Relaxed structures from a DFT study of interstitial B at the metastable form of the coincidence interface of Al-terminated θ-CuAl2(001) with Ta-terminated WC-type TaN(0001)

They can include metastable forms and reference structures, such as a clean host or a free molecule. Learned potentials proposed many of the starting structures, and made any amorphous part.

A periodic cell (Al62BCu31N45Ta60), relaxed in r2SCAN with the first 48 atoms held:
199
Lattice="6.0007 6.0007 0 -12.0015 6.0007 0 -0.606 -0.1212 23.9864" pbc="T T T"
Cu -1.66 2.664 0.039
Cu 0.031 4.351 0.043
Al -8.391 5.079 0.221
Al -3.814 6.517 0.208
Al -0.982 6.486 0.233
Al 1.763 6.913 0.218
Al -7.09 9.76 0.18
Al -3.794 3.675 0.252
Al -6.525 7.131 0.318
Al -4.448 9.22 0.32
Al 0.665 2.027 0.424
Al 2.387 4.179 0.419
Al 4.504 6.298 0.414
Al -0.2 8.895 1.339
N -9.244 5.205 20.308
N -4.458 6.418 20.344
N -7.236 7.208 20.335
N -5.248 9.198 20.336
N -0.849 2.811 20.407
N -3.647 3.6 20.357
N -6.449 4.395 20.377
N 1.171 4.793 20.398
N -1.64 5.608 20.356
N -12.043 5.995 20.354
N 3.167 6.791 20.399
N 0.359 7.603 20.383
N -10.034 8.004 20.353
N -2.434 8.411 20.378
N -8.046 10.007 20.364
Ta -4.007 1.992 21.831
Ta -2.058 4.021 21.84
Ta -4.83 4.807 21.794
Ta -7.667 5.622 21.779
Ta -0.032 5.969 21.827
Ta -10.415 6.375 21.762
Ta -2.847 6.792 21.793
Ta -8.406 8.381 21.798
Ta -3.663 9.628 21.781
Ta -6.42 10.367 21.802
Ta -1.217 1.165 21.878
Ta 0.796 3.179 21.876
Ta 2.786 5.175 21.927
Ta -5.641 7.603 21.858
Ta -0.816 8.777 21.917
Cu -6.507 4.689 23.848
Cu -2.725 8.471 23.845
Cu -11.469 5.581 23.948
Cu -9.609 7.434 23.943
Cu -5.768 10.892 1.943
Cu -2.835 2.017 1.961
Cu -5.298 5.348 2.045
Cu 0.659 5.527 2
Cu -8.251 8.483 1.965
Cu -2.569 8.037 2.075
Al -1.288 3.977 2.436
Al -9.664 6.354 2.544
Al -0.55 1.182 2.99
Al 1.48 3.248 3.066
Al -7.683 4.401 3.233
Al -3.213 5.984 3.335
Al -6.47 7.277 3.258
Al -4.498 9.203 3.263
Al -4.526 3.247 3.36
Al 2.53 6.204 3.41
Al -0.472 7.297 3.421
Al -7.64 10.355 3.355
Cu -2.426 2.343 4.31
Cu -8.582 8.158 4.325
Cu -5.454 11.293 4.299
Cu 0.464 5.231 4.394
Cu -5.53 5.269 4.397
Cu -2.508 8.25 4.47
Al -4.528 7.282 5.527
Al -6.518 9.17 5.481
Al -6.496 3.227 5.6
Al -0.401 3.233 5.562
Al -3.4 4.347 5.63
Al 2.511 4.279 5.61
Al -7.608 6.155 5.618
Al 4.5 6.263 5.558
Al -10.585 7.275 5.562
Al 1.442 7.343 5.648
Al -3.462 10.284 5.629
Al -1.559 6.241 5.731
Cu -2.43 2.308 6.685
Cu -5.528 11.248 6.732
Cu -5.431 5.271 6.754
Cu -8.588 8.212 6.759
Cu 0.519 5.284 6.856
Cu -2.564 8.307 6.992
Al -4.979 8.919 7.631
Al -7.633 10.274 7.83
Al -4.507 3.197 7.931
Al 2.571 6.283 7.943
Al 1.367 3.196 7.992
Al -7.264 4.238 8.019
Al -9.492 6.179 8.044
Al -0.512 7.334 7.995
Al -1.405 4.322 8.109
Al -3.401 6.251 8.059
Al -6.738 7.069 8.07
Al -0.444 1.141 8.197
Cu -2.484 2.321 9.003
Cu -5.314 5.213 9.13
Cu -3.293 9.712 9.05
Cu -5.503 10.899 9.114
Cu -8.612 8.374 9.247
Cu 0.476 5.558 9.368
Al 1.862 4.068 10.622
Al -3.662 3.648 10.723
Al -10.398 7.584 10.707
Al 0.265 7.739 10.704
Al -7.543 10.064 10.674
Al -0.85 2.885 10.753
Al -1.639 5.598 10.774
Al 3.287 6.777 10.757
Al -7.118 7.079 10.767
Al -5.062 9.144 10.838
Al -6.654 4.385 10.856
Al -9.313 5.214 10.909
Al -4.376 6.462 10.859
Al -2.407 8.342 10.868
Cu -0.263 0.132 10.999
B 1.336 6.015 11.355
Ta -4.059 1.949 13.04
Ta -8.456 8.414 13.031
Ta -1.235 1.195 13.147
Ta 0.755 3.161 13.067
Ta -2.041 3.987 13.077
Ta -4.836 4.777 13.106
Ta 2.763 5.196 13.055
Ta -7.641 5.609 13.096
Ta -0.051 5.998 13.145
Ta -10.436 6.381 13.144
Ta -2.825 6.778 13.12
Ta -5.636 7.593 13.089
Ta -0.842 8.799 13.12
Ta -6.41 10.383 13.134
Ta -3.62 9.585 13.165
N -8.043 9.989 14.544
N -0.848 2.806 14.576
N -3.656 3.582 14.551
N -6.449 4.4 14.575
N 1.161 4.796 14.552
N -9.241 5.202 14.591
N -1.661 5.59 14.586
N -12.055 6.001 14.591
N -4.449 6.398 14.57
N 3.145 6.792 14.561
N -7.253 7.216 14.552
N 0.351 7.591 14.577
N -10.047 8.011 14.555
N -2.436 8.387 14.595
N -5.239 9.198 14.586
Ta -1.247 1.196 16.023
Ta -4.044 1.991 16.007
Ta 0.757 3.2 16.011
Ta -2.046 3.99 16.011
Ta -4.842 4.791 16.007
Ta 2.756 5.194 16.007
Ta -7.64 5.599 16.008
Ta -0.043 5.99 16.024
Ta -10.444 6.401 16.015
Ta -2.842 6.79 16.021
Ta -5.642 7.596 16.006
Ta -8.444 8.4 15.992
Ta -0.838 8.792 16.025
Ta -3.638 9.595 16.022
Ta -6.444 10.397 16.013
N -0.844 2.8 17.478
N -3.644 3.592 17.467
N -6.442 4.395 17.467
N 1.159 4.797 17.476
N -9.242 5.202 17.458
N -1.642 5.594 17.473
N -12.051 6.004 17.468
N -4.446 6.398 17.463
N 3.154 6.797 17.476
N -7.244 7.204 17.453
N 0.36 7.597 17.476
N -10.046 8.009 17.459
N -2.438 8.397 17.473
N -5.246 9.199 17.461
N -8.05 10.003 17.46
Ta -1.242 1.2 18.942
Ta -4.04 1.993 18.932
Ta 0.759 3.199 18.939
Ta -2.039 3.995 18.929
Ta -4.841 4.795 18.917
Ta 2.76 5.198 18.941
Ta -7.637 5.597 18.903
Ta -0.036 5.997 18.934
Ta -10.443 6.402 18.902
Ta -2.838 6.798 18.919
Ta -5.64 7.598 18.911
Ta -8.441 8.402 18.908
Ta -0.837 8.796 18.942
Ta -3.637 9.597 18.907
Ta -6.443 10.4 18.913

A periodic cell (Al62BCu31N45Ta60), relaxed in r2SCAN with the first 48 atoms held:
199
Lattice="6.0007 6.0007 0 -12.0015 6.0007 0 -0.606 -0.1212 23.9864" pbc="T T T"
Cu -1.66 2.664 0.039
Cu 0.031 4.351 0.043
Al -8.391 5.079 0.221
Al -3.814 6.517 0.208
Al -0.982 6.486 0.233
Al 1.763 6.913 0.218
Al -7.09 9.76 0.18
Al -3.794 3.675 0.252
Al -6.525 7.131 0.318
Al -4.448 9.22 0.32
Al 0.665 2.027 0.424
Al 2.387 4.179 0.419
Al 4.504 6.298 0.414
Al -0.2 8.895 1.339
N -9.244 5.205 20.308
N -4.458 6.418 20.344
N -7.236 7.208 20.335
N -5.248 9.198 20.336
N -0.849 2.811 20.407
N -3.647 3.6 20.357
N -6.449 4.395 20.377
N 1.171 4.793 20.398
N -1.64 5.608 20.356
N -12.043 5.995 20.354
N 3.167 6.791 20.399
N 0.359 7.603 20.383
N -10.034 8.004 20.353
N -2.434 8.411 20.378
N -8.046 10.007 20.364
Ta -4.007 1.992 21.831
Ta -2.058 4.021 21.84
Ta -4.83 4.807 21.794
Ta -7.667 5.622 21.779
Ta -0.032 5.969 21.827
Ta -10.415 6.375 21.762
Ta -2.847 6.792 21.793
Ta -8.406 8.381 21.798
Ta -3.663 9.628 21.781
Ta -6.42 10.367 21.802
Ta -1.217 1.165 21.878
Ta 0.796 3.179 21.876
Ta 2.786 5.175 21.927
Ta -5.641 7.603 21.858
Ta -0.816 8.777 21.917
Cu -6.507 4.689 23.848
Cu -2.725 8.471 23.845
Cu -11.469 5.581 23.948
Cu -9.609 7.434 23.943
Cu -5.768 10.891 1.93
Cu -2.826 2.02 1.963
Cu -5.267 5.34 2.038
Cu 0.673 5.521 1.99
Cu -8.233 8.479 1.959
Cu -2.581 8.038 2.067
Al -1.281 3.981 2.448
Al -9.663 6.363 2.522
Al -0.539 1.193 2.984
Al 1.503 3.24 3.047
Al -7.674 4.418 3.206
Al -6.456 7.278 3.245
Al -3.194 5.984 3.338
Al -4.495 9.213 3.253
Al -7.63 10.361 3.343
Al -4.521 3.234 3.362
Al 2.532 6.201 3.401
Al -0.475 7.291 3.4
Cu -2.432 2.319 4.32
Cu -8.548 8.188 4.326
Cu -5.426 11.315 4.267
Cu 0.46 5.215 4.361
Cu -5.504 5.28 4.378
Cu -2.508 8.274 4.454
Al -0.389 3.197 5.533
Al 4.514 6.253 5.533
Al -10.526 7.297 5.531
Al -4.536 7.316 5.547
Al -6.502 9.216 5.475
Al -6.481 3.239 5.565
Al -3.367 4.338 5.623
Al 2.523 4.277 5.607
Al -7.59 6.18 5.59
Al 1.456 7.344 5.649
Al -3.442 10.315 5.604
Al -1.569 6.276 5.713
Cu -2.413 2.257 6.702
Cu -5.413 5.273 6.722
Cu -5.496 11.32 6.688
Cu 0.506 5.268 6.766
Cu -8.544 8.257 6.785
Cu -2.56 8.337 6.98
Al -4.951 9.057 7.633
Al -7.595 10.385 7.787
Al -6.622 7.116 7.937
Al -0.398 7.479 7.869
Al -4.412 3.304 7.955
Al -7.254 4.269 7.97
Al -1.488 4.286 7.968
Al -3.408 6.272 8.026
Al -0.276 1.358 8.069
Al -9.393 6.266 8.067
Al 2.451 6.29 8.093
Al 1.574 3.4 8.216
Cu -2.43 2.284 9.021
Cu -5.358 5.288 9.133
Cu 0.229 5.565 9.139
Cu -3.254 9.759 9.076
Cu -5.429 11.115 9.058
Cu -8.286 8.4 9.339
Al 4.233 4.529 10.534
Al -6.976 6.748 10.619
Al -5.083 9.24 10.72
Al -0.858 2.847 10.795
Al -3.686 3.583 10.764
Al -6.596 4.189 10.826
Al -1.593 5.543 10.804
Al -4.243 6.385 10.845
Al 0.372 7.493 10.79
Al -10.234 7.91 10.754
Al 1.428 4.604 10.866
Al -9.362 5.35 10.868
Al 3.124 6.895 10.883
Al -2.413 8.313 10.866
Cu -0.126 0.33 10.973
B -7.032 8.734 11.368
Ta -5.655 7.595 13.039
Ta -4.057 1.992 13.109
Ta 0.763 3.182 13.106
Ta -2.047 3.986 13.094
Ta -4.843 4.783 13.109
Ta 2.761 5.214 13.118
Ta -7.645 5.549 13.082
Ta -0.032 5.974 13.139
Ta -10.44 6.395 13.137
Ta -2.831 6.775 13.13
Ta -8.451 8.395 13.092
Ta -0.834 8.763 13.118
Ta -3.624 9.581 13.131
Ta -6.436 10.369 13.065
Ta -1.25 1.197 13.158
N -7.253 7.205 14.535
N -5.255 9.195 14.547
N -0.857 2.805 14.591
N -3.656 3.597 14.58
N -6.453 4.39 14.572
N 1.161 4.789 14.591
N -9.252 5.197 14.579
N -1.641 5.594 14.586
N -12.06 5.995 14.572
N -4.45 6.396 14.561
N 3.141 6.802 14.598
N 0.35 7.586 14.593
N -10.067 8 14.584
N -2.441 8.387 14.586
N -8.046 9.994 14.558
Ta -1.249 1.195 16.03
Ta -4.046 1.993 16.03
Ta 0.753 3.196 16.027
Ta -2.045 3.993 16.024
Ta -4.845 4.792 16.011
Ta 2.756 5.193 16.03
Ta -7.644 5.594 16.001
Ta -0.042 5.99 16.031
Ta -10.449 6.394 16.012
Ta -2.844 6.791 16.02
Ta -5.646 7.593 15.99
Ta -8.447 8.395 16.002
Ta -0.843 8.791 16.026
Ta -3.645 9.591 16.007
Ta -6.447 10.395 16
N -7.244 7.2 17.448
N -0.846 2.799 17.487
N -3.646 3.597 17.476
N -6.446 4.395 17.466
N 1.157 4.797 17.489
N -9.245 5.197 17.452
N -1.644 5.597 17.478
N -12.052 5.998 17.465
N -4.449 6.399 17.46
N 3.155 6.798 17.489
N 0.356 7.598 17.485
N -10.048 8.004 17.464
N -2.442 8.398 17.47
N -5.248 9.196 17.45
N -8.048 10 17.464
Ta -1.241 1.198 18.946
Ta -4.041 1.994 18.939
Ta 0.759 3.198 18.945
Ta -2.04 3.997 18.933
Ta -4.843 4.796 18.918
Ta 2.761 5.197 18.948
Ta -7.639 5.596 18.9
Ta -0.037 5.997 18.939
Ta -10.444 6.399 18.901
Ta -2.84 6.799 18.919
Ta -5.642 7.598 18.906
Ta -8.441 8.399 18.909
Ta -0.839 8.797 18.942
Ta -3.639 9.596 18.903
Ta -6.443 10.398 18.91

A slab (Al62BCu31N45Ta60), relaxed in r2SCAN with the first 48 atoms held:
199
Lattice="6.0007 6.0007 0 -12.0015 6.0007 0 0 0 35.87" pbc="T T F"
N 1.967 2.003 13.746
N -9.244 5.205 13.701
N -1.64 5.608 13.749
N 5.959 5.995 13.748
N -4.458 6.418 13.737
N -7.236 7.208 13.728
N -5.248 9.198 13.729
N -0.849 2.811 13.8
N -3.647 3.6 13.75
N 3.955 4.006 13.758
N -6.449 4.395 13.77
N 1.171 4.793 13.791
N 3.167 6.791 13.792
N 0.359 7.603 13.777
N -2.434 8.411 13.771
Ta -2.058 4.021 15.233
Ta -4.83 4.807 15.187
Ta -7.667 5.622 15.172
Ta -0.032 5.969 15.22
Ta -10.415 6.375 15.155
Ta -2.847 6.792 15.186
Ta 1.994 7.993 15.224
Ta -8.406 8.381 15.191
Ta -3.663 9.628 15.174
Ta -6.42 10.367 15.196
Ta -1.217 1.165 15.271
Ta 0.796 3.179 15.269
Ta 2.786 5.175 15.32
Ta -5.641 7.603 15.251
Ta -0.816 8.777 15.311
Cu -6.507 4.689 17.241
Cu -2.725 8.471 17.238
Cu -9.609 7.434 17.337
Cu -5.468 11.582 17.341
Cu -2.266 2.542 17.418
Cu -0.575 4.23 17.422
Al -4.4 3.554 17.631
Al -8.997 4.958 17.6
Al -4.42 6.395 17.588
Al -1.588 6.365 17.612
Al 1.157 6.792 17.597
Al -7.696 9.639 17.56
Al -7.13 7.01 17.697
Al -5.054 9.099 17.7
Al 0.059 1.906 17.804
Al 1.781 4.058 17.799
Al 3.898 6.176 17.794
Al -0.806 8.773 18.719
B -5.199 3.158 5.13
Ta -1.235 1.201 6.519
Ta 0.756 3.205 6.52
Ta -2.012 4.008 6.51
Ta -4.832 4.837 6.48
Ta 2.761 5.197 6.52
Ta -7.671 5.632 6.496
Ta -0.046 5.973 6.511
Ta -10.45 6.408 6.504
Ta -2.841 6.803 6.516
Ta -5.638 7.608 6.505
Ta 2 7.963 6.502
Ta -8.448 8.411 6.505
Ta -0.876 8.794 6.482
Ta -3.646 9.6 6.505
Ta -6.444 10.405 6.5
N 1.955 2.007 7.982
N -0.838 2.803 7.991
N -3.638 3.602 7.966
N 3.955 4.006 7.982
N -6.447 4.407 7.958
N 1.159 4.8 7.992
N -9.25 5.21 7.973
N -1.637 5.599 7.982
N 5.956 6.007 7.982
N -4.441 6.426 7.978
N 3.179 6.783 7.995
N -7.25 7.211 7.973
N 0.359 7.599 7.968
N -2.464 8.402 7.978
N -5.246 9.208 7.975
Ta -1.237 1.199 9.421
Ta 0.763 3.2 9.422
Ta -2.039 3.997 9.415
Ta -4.838 4.797 9.398
Ta 2.763 5.198 9.423
Ta -7.636 5.597 9.395
Ta -0.034 6.001 9.416
Ta -10.44 6.401 9.402
Ta -2.835 6.798 9.411
Ta -5.64 7.6 9.401
Ta 1.963 7.999 9.41
Ta -8.44 8.401 9.405
Ta -0.835 8.799 9.402
Ta -3.638 9.601 9.4
Ta -6.438 10.4 9.403
N -9.24 5.202 10.847
N 1.957 2.007 10.862
N -0.841 2.803 10.881
N -3.642 3.599 10.865
N 3.957 4.005 10.864
N -6.439 4.397 10.855
N 1.16 4.803 10.882
N -1.637 5.601 10.869
N 5.956 6.005 10.861
N -4.441 6.401 10.855
N 3.16 6.802 10.88
N -7.241 7.202 10.852
N 0.361 7.604 10.87
N -2.435 8.402 10.858
N -5.242 9.202 10.851
Ta -1.239 1.201 12.339
Ta 0.76 3.2 12.339
Ta -2.038 3.999 12.325
Ta -4.84 4.797 12.308
Ta 2.762 5.2 12.342
Ta -7.636 5.597 12.295
Ta -0.035 6 12.329
Ta -10.441 6.402 12.295
Ta -2.836 6.801 12.311
Ta -5.638 7.6 12.304
Ta 1.962 7.997 12.328
Ta -8.439 8.402 12.306
Ta -0.836 8.799 12.331
Ta -3.636 9.598 12.296
Ta -6.441 10.401 12.307
Cu -3.441 1.901 19.334
Cu -8.819 8.334 19.333
Cu -6.385 10.775 19.311
Cu -5.936 5.185 19.445
Cu 0.029 5.398 19.355
Cu -3.205 7.895 19.445
Al -1.934 3.879 19.851
Al -10.264 6.224 19.894
Al -1.145 1.066 20.355
Al 0.886 3.115 20.382
Al -8.298 4.274 20.606
Al -5.141 9.05 20.623
Al -5.157 3.087 20.741
Al 3.76 4.207 20.725
Al -3.873 5.842 20.712
Al 1.911 6.042 20.727
Al -7.066 7.114 20.651
Al -1.116 7.139 20.757
Cu -3.07 2.149 21.679
Cu -0.179 5.062 21.72
Cu -9.178 8.04 21.674
Cu -6.06 11.157 21.65
Cu -6.133 5.101 21.825
Cu -3.148 8.108 21.817
Al 0.825 1.162 22.882
Al -1.072 3.05 22.894
Al 1.88 4.125 22.932
Al 3.863 6.084 22.91
Al -7.064 9.036 22.898
Al -4.058 10.194 22.935
Al -4.061 4.173 23.006
Al -8.176 6.049 22.999
Al -2.197 6.054 23.03
Al -5.17 7.104 22.986
Al 0.796 7.16 22.969
Al -1.132 9.095 23.009
Cu -3.108 2.089 24.089
Cu -9.139 8.108 24.094
Cu -6.12 11.131 24.066
Cu -0.148 5.112 24.158
Cu -3.162 8.107 24.229
Cu -6.145 5.097 24.278
Al -5.245 9.082 25.146
Al -5.15 3.006 25.191
Al 3.829 4.139 25.187
Al -2.167 4.157 25.231
Al 1.894 6.049 25.238
Al -10.056 6.07 25.245
Al -1.066 1.148 25.272
Al 0.802 3.053 25.267
Al -7.129 7.14 25.306
Al -1.133 7.147 25.321
Al -8.222 4.125 25.441
Al -4.113 6.035 25.419
Cu -6.14 11.018 26.528
Cu -3.201 2.02 26.59
Cu -3.431 8.121 26.636
Cu -9.089 8.17 26.62
Cu -0.094 5.199 26.747
Cu -6.122 4.809 26.778
Al -1.132 3.011 27.513
Al -3.74 4.164 27.456
Al 0.333 7.829 27.503
Al 0.897 1.003 27.586
Al -8.128 6.077 27.592
Al -6.13 8.528 27.595
Cu 4.451 6.593 27.724
Al -4.119 10.374 27.718
Al -2.154 6.328 27.787
Al 1.38 3.579 27.93
Al 3.954 4.193 27.939
Al 2.105 6.078 28.017
Al -1.687 9.323 28.116
Al -4.871 6.338 28.218
Al -3.759 8.319 29.364

A slab (Al62BCu31N45Ta60), relaxed in r2SCAN with the first 48 atoms held:
199
Lattice="6.0007 6.0007 0 -12.0015 6.0007 0 0 0 35.87" pbc="T T F"
N 1.967 2.003 13.746
N -9.244 5.205 13.701
N -1.64 5.608 13.749
N 5.959 5.995 13.748
N -4.458 6.418 13.737
N -7.236 7.208 13.728
N -5.248 9.198 13.729
N -0.849 2.811 13.8
N -3.647 3.6 13.75
N 3.955 4.006 13.758
N -6.449 4.395 13.77
N 1.171 4.793 13.791
N 3.167 6.791 13.792
N 0.359 7.603 13.777
N -2.434 8.411 13.771
Ta -2.058 4.021 15.233
Ta -4.83 4.807 15.187
Ta -7.667 5.622 15.172
Ta -0.032 5.969 15.22
Ta -10.415 6.375 15.155
Ta -2.847 6.792 15.186
Ta 1.994 7.993 15.224
Ta -8.406 8.381 15.191
Ta -3.663 9.628 15.174
Ta -6.42 10.367 15.196
Ta -1.217 1.165 15.271
Ta 0.796 3.179 15.269
Ta 2.786 5.175 15.32
Ta -5.641 7.603 15.251
Ta -0.816 8.777 15.311
Cu -6.507 4.689 17.241
Cu -2.725 8.471 17.238
Cu -9.609 7.434 17.337
Cu -5.468 11.582 17.341
Cu -2.266 2.542 17.418
Cu -0.575 4.23 17.422
Al -4.4 3.554 17.631
Al -8.997 4.958 17.6
Al -4.42 6.395 17.588
Al -1.588 6.365 17.612
Al 1.157 6.792 17.597
Al -7.696 9.639 17.56
Al -7.13 7.01 17.697
Al -5.054 9.099 17.7
Al 0.059 1.906 17.804
Al 1.781 4.058 17.799
Al 3.898 6.176 17.794
Al -0.806 8.773 18.719
B -6.472 4.434 5.067
Ta -1.257 1.208 6.511
Ta 0.756 3.206 6.516
Ta -2.027 3.998 6.522
Ta -4.819 4.804 6.463
Ta 2.754 5.218 6.512
Ta -7.67 5.631 6.458
Ta -0.037 5.989 6.522
Ta -10.465 6.413 6.507
Ta -2.833 6.795 6.521
Ta -5.637 7.582 6.499
Ta 1.943 8.02 6.518
Ta -8.451 8.427 6.508
Ta -0.842 8.781 6.464
Ta -3.621 9.599 6.499
Ta -6.43 10.392 6.505
N 1.951 2.011 7.982
N -0.842 2.802 7.993
N -3.628 3.589 7.996
N 3.955 4.01 7.98
N -6.442 4.402 7.968
N 1.159 4.803 7.994
N -9.265 5.205 7.977
N -1.637 5.599 7.996
N 5.952 6.007 7.979
N -4.439 6.418 7.987
N 3.155 6.807 7.986
N -7.245 7.227 7.978
N 0.372 7.59 7.997
N -2.456 8.401 7.987
N -5.241 9.203 7.956
Ta -1.239 1.199 9.417
Ta 0.763 3.2 9.42
Ta -2.037 3.996 9.421
Ta -4.839 4.799 9.395
Ta 2.763 5.2 9.418
Ta -7.639 5.601 9.384
Ta -0.035 5.998 9.422
Ta -10.441 6.4 9.401
Ta -2.837 6.799 9.412
Ta -5.639 7.601 9.396
Ta 1.964 7.997 9.419
Ta -8.439 8.402 9.404
Ta -0.837 8.8 9.399
Ta -3.639 9.6 9.395
Ta -6.44 10.402 9.401
N -9.24 5.202 10.845
N -7.242 7.202 10.85
N 1.957 2.007 10.863
N -0.84 2.801 10.882
N -3.642 3.601 10.872
N 3.957 4.007 10.864
N -6.441 4.398 10.854
N 1.162 4.801 10.883
N -1.638 5.601 10.876
N 5.954 6.005 10.861
N -4.443 6.402 10.858
N 3.16 6.802 10.882
N 0.359 7.603 10.877
N -2.435 8.404 10.861
N -5.242 9.202 10.852
Ta -1.239 1.2 12.338
Ta 0.761 3.2 12.338
Ta -2.038 3.999 12.326
Ta -4.841 4.798 12.307
Ta 2.763 5.2 12.341
Ta -7.637 5.597 12.29
Ta -0.035 6 12.331
Ta -10.441 6.402 12.293
Ta -2.837 6.802 12.311
Ta -5.639 7.6 12.302
Ta 1.961 7.997 12.33
Ta -8.439 8.402 12.305
Ta -0.837 8.8 12.329
Ta -3.636 9.598 12.294
Ta -6.44 10.4 12.306
Cu -3.441 1.901 19.334
Cu -8.818 8.333 19.334
Cu -6.384 10.774 19.312
Cu -5.936 5.184 19.446
Cu 0.029 5.398 19.354
Cu -3.204 7.894 19.445
Al -1.934 3.879 19.852
Al -10.264 6.223 19.894
Al -1.145 1.065 20.355
Al 0.887 3.114 20.382
Al -8.298 4.274 20.607
Al -5.141 9.05 20.623
Al -5.156 3.086 20.741
Al 3.76 4.207 20.725
Al -3.872 5.841 20.713
Al 1.911 6.042 20.726
Al -7.065 7.113 20.652
Al -1.115 7.139 20.758
Cu -3.069 2.148 21.678
Cu -0.178 5.061 21.72
Cu -9.177 8.04 21.674
Cu -6.06 11.156 21.651
Cu -6.132 5.101 21.825
Cu -3.148 8.107 21.817
Al 0.825 1.161 22.882
Al -1.071 3.05 22.894
Al 1.881 4.125 22.932
Al 3.864 6.084 22.91
Al -7.063 9.036 22.899
Al -4.058 10.194 22.936
Al -4.06 4.173 23.006
Al -8.175 6.049 22.999
Al -2.197 6.053 23.03
Al -5.169 7.104 22.986
Al 0.797 7.159 22.969
Al -1.131 9.094 23.009
Cu -3.108 2.089 24.089
Cu -9.138 8.107 24.094
Cu -6.12 11.13 24.067
Cu -0.147 5.112 24.158
Cu -3.161 8.107 24.23
Cu -6.144 5.096 24.279
Al -5.244 9.081 25.147
Al -5.149 3.006 25.191
Al 3.83 4.139 25.188
Al -2.166 4.156 25.231
Al 1.895 6.049 25.237
Al -10.056 6.07 25.245
Al -1.065 1.147 25.272
Al 0.803 3.052 25.267
Al -7.128 7.139 25.306
Al -1.133 7.147 25.321
Al -8.221 4.125 25.441
Al -4.112 6.034 25.419
Cu -6.139 11.017 26.528
Cu -3.2 2.019 26.59
Cu -3.43 8.121 26.636
Cu -9.089 8.169 26.621
Cu -0.093 5.198 26.747
Cu -6.121 4.808 26.778
Al -1.131 3.01 27.513
Al -3.739 4.163 27.456
Al 0.335 7.828 27.502
Al 0.898 1.002 27.587
Al -8.127 6.076 27.592
Al -6.129 8.528 27.596
Cu 4.452 6.592 27.724
Al -4.118 10.373 27.718
Al -2.153 6.327 27.787
Al 1.381 3.578 27.93
Al 3.955 4.192 27.94
Al 2.106 6.077 28.017
Al -1.686 9.322 28.116
Al -4.869 6.337 28.219
Al -3.758 8.318 29.365
